Relaxed structures: Fm-3m NdSb(100) on P63/mmc Ru2B3(10-12)

6 cells of NdSb(100) on 3 of Ru2B3(10-12), with [011] along [1-210]; the film is strained by +1.3% and −3.4% in the plane and +0.4% along its normal. The learned potential PET-MAD placed the film on the substrate, for up to three pairs of terminations. DFT then relaxed up to 6 Å on each side of the interface, with the rest of the substrate held and the rest of the film rigid, and the same atoms of each slab alone.

The interface (90 B, 24 Nd, 60 Ru and 24 Sb atoms), relaxed in r2SCAN+rVV10:
198
Lattice="8.7211 0 0 0 13.7178 0 0 0 36" pbc="T T F"
B 1.454 5.777 6.559
B 4.361 5.777 6.559
B 7.268 5.777 6.559
Ru 0.001 7.178 6.702
Ru 2.908 7.178 6.702
Ru 5.815 7.178 6.702
Ru -0.001 11.227 6.943
Ru 2.906 11.227 6.943
Ru 5.813 11.227 6.943
B 1.446 12.819 7.047
B 4.353 12.819 7.047
B 7.26 12.819 7.047
B 1.455 2.902 7.39
B 4.362 2.902 7.39
B 7.269 2.902 7.39
Ru 0.002 4.451 7.576
Ru 2.909 4.451 7.576
Ru 5.816 4.451 7.576
B 0 9.13 7.556
B 2.906 9.13 7.556
B 5.814 9.13 7.556
B 1.453 10.099 8.043
B 4.36 10.099 8.043
B 7.268 10.099 8.043
Ru 1.457 0.86 8.117
Ru 4.364 0.86 8.117
Ru 7.271 0.86 8.117
B 0.003 2.415 8.252
B 2.91 2.415 8.252
B 5.817 2.415 8.252
B 0.002 6.45 8.589
B 2.909 6.45 8.589
B 5.816 6.45 8.589
Ru 1.454 8.098 8.921
Ru 4.361 8.098 8.921
Ru 7.268 8.098 8.921
Ru 1.452 12.01 9.173
Ru 4.359 12.01 9.173
Ru 7.266 12.01 9.173
B 0 13.65 9.412
B 2.907 13.65 9.412
B 5.814 13.65 9.412
B 0 3.828 9.62
B 2.906 3.828 9.62
B 5.814 3.828 9.62
Ru 1.454 5.441 9.919
Ru 4.361 5.441 9.919
Ru 7.268 5.441 9.919
B 1.453 9.982 9.923
B 4.36 9.982 9.923
B 7.267 9.982 9.923
B 2.906 11.003 10.428
B 5.813 11.003 10.428
B 8.72 11.003 10.428
Ru 0.001 1.827 10.465
Ru 2.908 1.827 10.465
Ru 5.815 1.827 10.465
B 1.454 3.42 10.702
B 4.361 3.42 10.702
B 7.268 3.42 10.702
B 1.455 7.356 10.957
B 4.362 7.356 10.957
B 7.269 7.356 10.957
Ru 0 8.978 11.231
Ru 2.907 8.978 11.231
Ru 5.814 8.978 11.231
Ru -0.001 12.915 11.477
Ru 2.906 12.915 11.477
Ru 5.813 12.915 11.477
B 1.454 0.811 11.738
B 4.361 0.811 11.738
B 7.268 0.811 11.738
B 1.454 4.76 11.984
B 4.361 4.76 11.984
B 7.268 4.76 11.984
Ru 0 6.364 12.253
Ru 2.907 6.364 12.253
Ru 5.814 6.364 12.253
B 0 10.889 12.272
B 2.907 10.889 12.272
B 5.814 10.889 12.272
Ru 1.451 2.728 12.774
Ru 4.361 2.733 12.786
Ru 7.271 2.728 12.774
B 1.45 11.907 12.772
B 4.36 11.915 12.766
B 7.271 11.907 12.772
B 0 4.333 13.037
B 2.903 4.334 13.044
B 5.818 4.335 13.044
B 0 8.291 13.315
B 2.898 8.297 13.31
B 5.823 8.297 13.31
Ru 4.36 9.891 13.549
Ru 1.446 9.889 13.567
Ru 7.275 9.889 13.568
Ru 1.449 0.104 13.787
Ru 4.36 0.118 13.797
Ru 7.272 0.104 13.788
B 0 1.685 14.113
B 2.9 1.717 14.073
B 5.821 1.718 14.073
B 0 5.677 14.306
B 2.901 5.689 14.3
B 5.82 5.689 14.3
Ru 1.445 7.291 14.595
Ru 4.361 7.287 14.557
Ru 7.276 7.291 14.595
B 1.441 11.797 14.62
B 4.36 11.808 14.602
B 7.279 11.797 14.62
Ru 0 3.617 15.074
Ru 2.894 3.641 15.086
Ru 5.828 3.641 15.085
B 0 12.844 15.118
B 2.913 12.827 15.077
B 5.808 12.827 15.079
B 4.361 5.245 15.298
B 1.443 5.262 15.327
B 7.278 5.262 15.327
B 4.361 9.239 15.69
B 1.453 9.226 15.796
B 7.268 9.227 15.797
Ru 0 10.831 15.924
Ru 2.909 10.841 15.862
Ru 5.81 10.842 15.863
Ru 2.831 1.015 16.122
Ru 5.89 1.017 16.121
Ru 0 1.024 16.183
B 1.475 2.603 16.452
B 7.246 2.603 16.452
B 4.361 6.57 16.612
B 1.425 6.627 16.708
B 7.296 6.627 16.708
B 4.36 2.337 16.882
Ru 2.934 8.121 16.91
Ru 5.787 8.121 16.91
B 2.773 12.732 16.86
B 5.94 12.736 16.865
Ru 0 8.139 17.049
B 0 12.675 17.008
Ru 4.361 4.415 17.274
Ru 1.496 4.534 17.3
Ru 7.226 4.534 17.3
B 2.935 5.983 17.364
B 5.786 5.983 17.364
B 4.362 0.624 17.493
B 1.439 13.619 17.462
B 7.282 13.617 17.46
B 0 6.035 17.639
Nd 2.013 11.206 18.83
Nd 6.712 11.205 18.827
Sb 4.361 8.98 19.115
Nd 2.417 2.184 19.164
Nd 6.307 2.185 19.165
Sb 0.001 0.038 19.394
Sb 4.363 13.3 19.484
Sb 0.001 4.371 19.56
Sb 0.002 9.046 19.619
Nd 2.072 6.794 19.724
Nd 6.651 6.795 19.724
Sb 4.362 4.59 19.89
Sb 2.16 2.117 22.616
Sb 6.565 2.117 22.616
Sb 2.191 11.296 22.573
Sb 6.533 11.296 22.574
Nd 0.002 9.042 22.733
Nd 4.362 9.044 22.672
Nd 0.002 13.552 22.708
Nd 4.362 13.567 22.686
Nd 0.002 4.418 22.78
Nd 4.362 4.4 22.814
Sb 2.184 6.737 22.817
Sb 6.54 6.737 22.817
Nd 2.183 2.139 25.9
Nd 6.543 2.139 25.9
Sb 0 4.426 25.888
Sb 4.361 4.426 25.888
Nd 2.183 6.711 25.9
Nd 6.543 6.711 25.9
Sb 0 8.998 25.888
Sb 4.361 8.998 25.888
Nd 2.183 11.284 25.9
Nd 6.543 11.284 25.9
Sb 0 13.571 25.888
Sb 4.361 13.571 25.888
Nd 0.007 4.433 29.079
Nd 4.367 4.433 29.079
Nd 0.007 9.005 29.079
Nd 4.367 9.005 29.079
Nd 0.007 13.578 29.079
Nd 4.367 13.578 29.079
Sb 2.185 2.146 29.223
Sb 6.545 2.146 29.223
Sb 2.185 6.718 29.223
Sb 6.545 6.718 29.223
Sb 2.185 11.291 29.223
Sb 6.545 11.291 29.223

The strained slab of Fm-3m NdSb(100) alone (24 Nd and 24 Sb atoms), relaxed in r2SCAN+rVV10:
48
Lattice="8.7211 0 0 0 13.7178 0 0 0 23.04" pbc="T T F"
Sb 0.003 4.389 6.69
Sb 4.363 4.389 6.69
Sb 0.003 8.962 6.69
Sb 4.363 8.962 6.69
Sb 0.003 13.534 6.69
Sb 4.363 13.534 6.69
Nd 2.183 2.102 6.875
Nd 6.544 2.102 6.875
Nd 2.183 6.675 6.875
Nd 6.544 6.675 6.875
Nd 2.183 11.248 6.875
Nd 6.544 11.248 6.875
Nd 0.003 4.385 9.942
Nd 4.364 4.385 9.942
Nd 0.003 8.958 9.942
Nd 4.364 8.958 9.942
Nd 0.003 13.53 9.942
Nd 4.364 13.53 9.942
Sb 2.183 2.099 9.988
Sb 6.544 2.099 9.988
Sb 2.183 6.672 9.988
Sb 6.544 6.672 9.988
Sb 2.184 11.244 9.988
Sb 6.544 11.244 9.988
Nd 2.186 2.092 13.165
Nd 6.547 2.092 13.165
Sb 0.003 4.379 13.153
Sb 4.364 4.379 13.153
Nd 2.186 6.664 13.165
Nd 6.547 6.664 13.165
Sb 0.003 8.951 13.153
Sb 4.364 8.951 13.153
Nd 2.186 11.237 13.165
Nd 6.547 11.237 13.165
Sb 0.003 13.524 13.153
Sb 4.364 13.524 13.153
Nd 0.01 4.385 16.345
Nd 4.371 4.385 16.345
Nd 0.01 8.958 16.345
Nd 4.371 8.958 16.345
Nd 0.01 13.531 16.345
Nd 4.371 13.531 16.345
Sb 2.188 2.098 16.488
Sb 6.549 2.098 16.488
Sb 2.188 6.671 16.488
Sb 6.549 6.671 16.488
Sb 2.188 11.243 16.488
Sb 6.549 11.243 16.488

The interface (90 B, 24 Nd, 60 Ru and 24 Sb atoms), relaxed in r2SCAN+rVV10:
198
Lattice="8.7211 0 0 0 13.7178 0 0 0 36" pbc="T T F"
B 1.455 3.064 6.551
B 4.362 3.064 6.551
B 7.269 3.064 6.551
Ru 0.001 4.537 6.801
Ru 2.908 4.537 6.801
Ru 5.815 4.537 6.801
B 0.001 9.296 6.978
B 2.908 9.296 6.978
B 5.814 9.296 6.978
B 1.453 10.103 7.121
B 4.36 10.103 7.121
B 7.267 10.103 7.121
Ru 1.454 0.979 7.324
Ru 4.361 0.979 7.324
Ru 7.268 0.979 7.324
B 0.002 2.499 7.339
B 2.909 2.499 7.339
B 5.816 2.499 7.339
B 0.006 6.49 7.619
B 2.913 6.49 7.619
B 5.82 6.49 7.619
Ru 1.456 8.044 7.975
Ru 4.363 8.044 7.975
Ru 7.27 8.044 7.975
Ru 1.456 11.953 8.239
Ru 4.363 11.953 8.239
Ru 7.27 11.953 8.239
B 0.002 13.524 8.345
B 2.909 13.524 8.345
B 5.816 13.524 8.345
B 0 3.847 8.742
B 2.907 3.847 8.742
B 5.814 3.847 8.742
Ru 1.455 5.47 9.021
Ru 4.362 5.47 9.021
Ru 7.269 5.47 9.021
B 1.455 9.973 9.004
B 4.362 9.973 9.004
B 7.269 9.973 9.004
Ru 0 1.817 9.535
Ru 2.907 1.817 9.535
Ru 5.814 1.817 9.535
B 0.001 11.009 9.509
B 2.908 11.009 9.509
B 5.815 11.009 9.509
B 1.454 3.428 9.789
B 4.361 3.428 9.789
B 7.268 3.428 9.789
B 1.455 7.383 10.023
B 4.363 7.383 10.023
B 7.269 7.383 10.023
Ru 0.001 8.981 10.322
Ru 2.908 8.981 10.322
Ru 5.815 8.981 10.322
Ru 0 12.919 10.56
Ru 2.907 12.919 10.56
Ru 5.814 12.919 10.56
B 1.453 0.806 10.81
B 4.36 0.806 10.81
B 7.267 0.806 10.81
B 1.453 4.762 11.067
B 4.36 4.762 11.067
B 7.267 4.762 11.067
Ru 0 6.366 11.336
Ru 2.907 6.366 11.336
Ru 5.814 6.366 11.336
B 0 10.895 11.346
B 2.907 10.895 11.346
B 5.814 10.895 11.346
B 1.454 11.927 11.84
B 4.361 11.927 11.84
B 7.268 11.927 11.84
Ru 1.454 2.733 11.859
Ru 4.361 2.733 11.859
Ru 7.268 2.733 11.859
B 0 4.338 12.128
B 2.907 4.338 12.128
B 5.814 4.338 12.128
B 0 8.286 12.374
B 2.907 8.286 12.374
B 5.814 8.286 12.374
Ru 1.459 9.897 12.633
Ru 4.355 9.897 12.633
Ru 7.268 9.896 12.628
Ru 1.452 0.116 12.889
Ru 4.362 0.116 12.889
Ru 7.268 0.12 12.901
B 0.002 1.725 13.17
B 2.907 1.718 13.156
B 5.812 1.725 13.17
B 0.007 5.678 13.412
B 2.907 5.675 13.403
B 5.808 5.678 13.412
Ru 1.463 7.266 13.649
Ru 4.351 7.266 13.649
Ru 7.268 7.267 13.648
B 1.465 11.811 13.671
B 4.349 11.811 13.671
B 7.268 11.816 13.671
Ru 2.907 3.645 14.175
Ru 0.001 3.663 14.214
Ru 5.813 3.663 14.214
B 0.004 12.826 14.192
B 2.907 12.821 14.186
B 5.81 12.826 14.192
B 1.477 5.301 14.496
B 4.337 5.301 14.496
B 7.268 5.294 14.513
B 1.488 9.165 14.689
B 4.326 9.165 14.69
B 7.268 9.188 14.674
Ru 0.006 10.792 14.898
Ru 2.907 10.79 14.925
Ru 5.808 10.792 14.898
Ru 0.006 0.987 15.23
Ru 2.907 0.977 15.194
Ru 5.808 0.987 15.229
B 1.497 2.633 15.454
B 4.317 2.633 15.454
B 7.268 2.71 15.513
B 7.268 6.662 15.796
B 1.496 6.635 15.905
B 4.319 6.635 15.905
Ru 0.013 8.198 15.927
Ru 5.801 8.198 15.927
Ru 2.907 8.226 16.023
B 2.907 12.688 16.049
B 0.015 12.675 16.082
B 5.799 12.675 16.082
Ru 1.464 4.592 16.493
Ru 4.35 4.592 16.493
B 0.011 3.003 16.593
B 5.804 3.003 16.593
Ru 7.268 4.696 16.611
B 7.268 13.616 16.67
B 1.47 13.651 16.666
B 4.345 13.651 16.666
B 0.018 6.248 16.856
B 5.796 6.248 16.855
B 0.033 10.046 16.868
B 5.781 10.046 16.867
B 2.907 6.244 17.074
B 2.907 9.933 17.137
Ru 1.478 11.538 17.21
Ru 4.336 11.539 17.21
Ru 7.268 11.572 17.26
Ru 7.268 1.786 17.441
Ru 1.45 1.863 17.422
Ru 4.365 1.863 17.421
B 2.907 3.407 17.625
Nd 0.81 8.757 19.04
Nd 5.006 8.757 19.04
Sb 7.268 6.425 19.075
Sb 2.908 6.469 19.446
Nd 0.681 4.205 19.504
Nd 5.135 4.205 19.503
Sb 2.908 11.188 19.473
Nd 0.533 13.389 19.455
Nd 5.282 13.389 19.455
Sb 2.907 1.867 19.688
Sb 7.268 10.897 19.781
Sb 7.269 2.015 20
Sb 0.723 8.752 22.623
Sb 5.095 8.752 22.623
Sb 0.738 4.22 22.747
Sb 5.081 4.22 22.747
Nd 2.909 6.503 22.67
Nd 7.27 6.493 22.722
Nd 2.909 11.033 22.736
Sb 0.75 13.331 22.743
Sb 5.068 13.331 22.744
Nd 2.909 1.917 22.823
Nd 7.27 11.041 22.805
Nd 7.27 1.903 22.905
Sb 2.908 1.908 25.925
Sb 7.268 1.908 25.925
Nd 0.73 4.193 25.937
Nd 5.091 4.193 25.937
Sb 2.908 6.48 25.925
Sb 7.268 6.48 25.925
Nd 0.73 8.766 25.937
Nd 5.091 8.766 25.937
Sb 2.908 11.053 25.925
Sb 7.268 11.053 25.925
Nd 0.73 13.338 25.937
Nd 5.091 13.338 25.937
Nd 2.915 1.914 29.116
Nd 7.275 1.914 29.116
Nd 2.915 6.487 29.116
Nd 7.275 6.487 29.116
Nd 2.915 11.06 29.116
Nd 7.275 11.06 29.116
Sb 0.732 4.2 29.26
Sb 5.093 4.2 29.26
Sb 0.732 8.773 29.26
Sb 5.093 8.773 29.26
Sb 0.732 13.345 29.26
Sb 5.093 13.345 29.26

The interface (90 B, 24 Nd, 60 Ru and 24 Sb atoms), relaxed in r2SCAN+rVV10:
198
Lattice="8.7211 0 0 0 13.7178 0 0 0 38.4" pbc="T T F"
Ru -0.001 11.203 7.626
Ru 2.906 11.203 7.626
Ru 5.813 11.203 7.626
B 1.451 12.821 7.722
B 4.358 12.821 7.722
B 7.265 12.821 7.722
B 1.456 3.016 8.075
B 4.363 3.016 8.075
B 7.27 3.016 8.075
Ru 0.002 4.475 8.351
Ru 2.909 4.475 8.351
Ru 5.816 4.475 8.351
B 0 9.169 8.366
B 2.907 9.169 8.366
B 5.814 9.169 8.366
B 1.454 10.075 8.683
B 4.361 10.075 8.683
B 7.268 10.075 8.683
Ru 1.457 0.858 8.773
Ru 4.364 0.858 8.773
Ru 7.271 0.858 8.773
B 0.002 2.412 8.847
B 2.909 2.412 8.847
B 5.816 2.412 8.847
B 0.005 6.465 9.158
B 2.913 6.465 9.158
B 5.82 6.465 9.158
Ru 1.454 8.061 9.497
Ru 4.361 8.061 9.497
Ru 7.268 8.061 9.497
Ru 1.452 12.003 9.841
Ru 4.359 12.003 9.841
Ru 7.266 12.003 9.841
B 0 13.646 10.067
B 2.907 13.646 10.067
B 5.814 13.646 10.067
B 0 3.826 10.287
B 2.907 3.826 10.287
B 5.814 3.826 10.287
Ru 1.455 5.465 10.57
Ru 4.362 5.465 10.57
Ru 7.269 5.465 10.57
B 1.453 9.962 10.581
B 4.36 9.962 10.581
B 7.267 9.962 10.581
Ru 0.001 1.826 11.116
Ru 2.908 1.826 11.116
Ru 5.815 1.826 11.116
B 2.906 10.99 11.082
B 5.813 10.99 11.082
B 8.72 10.99 11.082
B 1.454 3.426 11.348
B 4.361 3.426 11.348
B 7.268 3.426 11.348
B 1.455 7.371 11.585
B 4.362 7.371 11.585
B 7.269 7.371 11.585
Ru 0 8.972 11.881
Ru 2.907 8.972 11.881
Ru 5.814 8.972 11.881
Ru 0 12.913 12.131
Ru 2.907 12.913 12.131
Ru 5.814 12.913 12.131
B 1.454 0.825 12.389
B 4.361 0.825 12.389
B 7.268 0.825 12.389
B 1.454 4.76 12.631
B 4.361 4.76 12.631
B 7.268 4.76 12.631
Ru 0 6.364 12.9
Ru 2.907 6.364 12.9
Ru 5.814 6.364 12.9
B 0 10.889 12.919
B 2.907 10.889 12.919
B 5.814 10.889 12.919
Ru 1.454 2.733 13.431
Ru 4.361 2.733 13.431
Ru 7.268 2.733 13.431
B 1.454 11.927 13.412
B 4.361 11.927 13.412
B 7.268 11.927 13.412
B -0.001 4.337 13.714
B 2.907 4.341 13.705
B 5.815 4.337 13.714
B 0.009 8.274 13.951
B 2.907 8.271 13.959
B 5.805 8.274 13.951
Ru 1.458 9.892 14.215
Ru 4.356 9.892 14.215
Ru 7.268 9.891 14.207
Ru 1.445 0.125 14.439
Ru 4.368 0.125 14.439
Ru 7.268 0.126 14.438
B 2.907 1.736 14.691
B 5.82 1.738 14.718
B 8.715 1.738 14.718
B 0.003 5.673 14.974
B 2.907 5.678 14.971
B 5.811 5.673 14.974
Ru 1.458 7.279 15.248
Ru 4.356 7.279 15.248
Ru 7.268 7.271 15.218
B 1.458 11.814 15.236
B 4.356 11.814 15.236
B 7.268 11.816 15.237
B 2.907 12.846 15.7
B 5.826 12.841 15.728
B 8.709 12.841 15.728
Ru 2.907 3.645 15.759
Ru 5.821 3.646 15.796
Ru 8.715 3.646 15.796
B 1.459 5.247 16.035
B 4.355 5.247 16.035
B 7.268 5.248 16.027
B 1.497 9.179 16.328
B 4.317 9.179 16.328
B 7.268 9.185 16.269
Ru 0.011 10.797 16.49
Ru 2.907 10.819 16.525
Ru 5.803 10.797 16.49
Ru 2.907 1.087 16.737
Ru 5.847 1.051 16.794
Ru 8.688 1.051 16.794
B 1.436 2.638 17.203
B 4.378 2.638 17.203
B 7.268 2.647 17.292
B 7.268 6.602 17.314
B 1.466 6.637 17.377
B 4.349 6.637 17.377
B 2.907 12.823 17.513
Ru 0.009 8.184 17.568
Ru 5.805 8.184 17.568
B 5.845 12.752 17.573
B 8.69 12.752 17.574
Ru 2.907 8.203 17.672
B 1.447 0.045 17.846
B 4.368 0.045 17.846
Ru 1.457 4.583 18.059
Ru 4.358 4.583 18.059
Ru 7.268 4.6 18.144
B 0.001 6.065 18.142
B 5.813 6.065 18.142
B 7.268 13.706 18.08
B 2.907 6.065 18.227
B 0.203 10.164 18.49
B 5.611 10.163 18.491
Ru 1.488 11.824 18.702
Ru 4.327 11.824 18.702
B 2.907 10.152 18.792
Ru 7.268 11.612 18.795
Sb 7.268 8.845 19.807
Nd 0.735 1.779 19.935
Nd 5.082 1.781 19.934
Sb 2.908 4.043 20.454
Sb 2.908 8.521 20.578
Nd 0.667 6.263 20.701
Nd 5.149 6.262 20.701
Sb 2.908 13.086 20.744
Sb 7.269 3.893 20.806
Sb 7.268 13.308 20.865
Nd 0.675 10.847 21.193
Nd 5.14 10.847 21.194
Sb 0.751 1.708 23.898
Sb 5.066 1.708 23.898
Nd 2.909 3.956 23.916
Sb 0.724 6.272 23.931
Sb 5.094 6.272 23.931
Nd 7.269 3.959 23.951
Nd 2.909 8.537 23.989
Nd 2.909 13.175 24.036
Nd 7.269 13.19 24.042
Nd 7.269 8.531 24.149
Sb 0.722 10.83 24.185
Sb 5.095 10.83 24.185
Nd 0.73 1.687 27.212
Nd 5.09 1.687 27.212
Sb 2.907 3.974 27.2
Sb 7.268 3.974 27.2
Nd 0.73 6.259 27.212
Nd 5.09 6.259 27.212
Sb 2.907 8.546 27.2
Sb 7.268 8.546 27.2
Nd 0.73 10.832 27.212
Nd 5.09 10.832 27.212
Sb 2.907 13.119 27.2
Sb 7.268 13.119 27.2
Nd 2.914 3.98 30.392
Nd 7.275 3.98 30.392
Nd 2.914 8.553 30.392
Nd 7.275 8.553 30.392
Nd 2.914 13.126 30.392
Nd 7.275 13.126 30.392
Sb 0.732 1.693 30.535
Sb 5.092 1.693 30.535
Sb 0.732 6.266 30.535
Sb 5.092 6.266 30.535
Sb 0.732 10.838 30.535
Sb 5.092 10.838 30.535
